Relaxed point defects in Mg2Zr6N9 (Cmc21)

Each is one defect in a periodic cell, named by the atoms that it adds and removes. Nearby atoms may have rearranged, and its site needn't be the most stable one. Unless it was free, the lattice is the bulk crystal's, which may come from another functional.

One interstitial He atom (HeMg8N36Zr24), relaxed in r2SCAN with the lattice free:
69
Lattice="-1.5843 -5.2944 -0.0029 -6.3426 0.0017 0.0035 -15.8431 -0.0134 -24.2988" pbc="T T T"
N -22.165 -3.933 -23.732
N -19.011 -3.941 -23.725
Mg -20.591 -2.437 -22.963
Mg -17.416 -2.442 -22.988
N -19.006 -0.937 -22.361
N -15.829 -0.929 -22.321
Zr -19.002 -4.889 -21.578
Zr -15.832 -4.859 -21.559
N -17.399 -3.372 -21.1
N -20.603 -3.441 -20.925
Zr -18.993 -2.112 -20.064
Zr -15.835 -2.025 -20.006
N -17.499 -0.655 -19.731
N -14.152 -0.664 -19.743
He -17.398 -4.521 -19.347
Zr -14.266 -4.677 -18.304
N -19.058 -3.114 -18.171
N -15.816 -3.099 -18.18
Zr -17.465 -4.373 -17.42
N -14.254 -0.486 -16.849
N -11.127 -0.484 -16.837
Zr -15.791 -1.957 -16.31
Zr -12.71 -1.904 -16.325
N -17.435 -3.356 -15.574
N -14.279 -3.256 -15.463
Mg -15.792 -4.816 -14.882
Mg -12.751 -4.823 -14.891
N -12.678 -0.97 -14.156
N -9.521 -0.987 -14.153
Zr -14.268 -2.433 -13.496
Zr -11.098 -2.423 -13.493
N -12.679 -3.852 -12.806
N -9.514 -3.854 -12.806
Zr -11.092 -5.277 -12.153
Zr -14.267 -5.282 -12.133
N -11.093 -1.432 -11.47
N -7.922 -1.417 -11.457
Mg -12.68 -2.918 -10.739
Mg -9.51 -2.918 -10.742
N -11.096 -4.384 -10.077
N -7.922 -4.381 -10.076
Zr -11.095 -0.522 -9.357
Zr -7.927 -0.523 -9.354
N -9.509 -1.943 -8.74
N -6.337 -1.945 -8.745
Zr -11.094 -3.296 -7.906
Zr -7.922 -3.3 -7.912
N -6.335 -4.811 -7.451
N -9.506 -4.808 -7.448
N -7.922 -2.206 -6.105
N -4.749 -2.207 -6.105
Zr -9.507 -0.674 -6.086
Zr -6.335 -0.674 -6.084
N -9.504 -4.806 -4.782
N -6.336 -4.807 -4.784
Zr -7.92 -3.328 -4.305
Zr -4.749 -3.335 -4.3
N -6.334 -2.029 -3.442
N -3.162 -2.03 -3.44
Mg -7.921 -0.506 -2.904
Mg -4.747 -0.507 -2.909
N -7.921 -4.322 -2.054
N -4.747 -4.317 -2.074
Zr -6.33 -2.887 -1.477
Zr -3.164 -2.888 -1.48
N -4.75 -1.478 -0.74
N -1.573 -1.477 -0.748
Zr -6.331 -0.041 -0.085
Zr -3.164 -0.044 -0.072
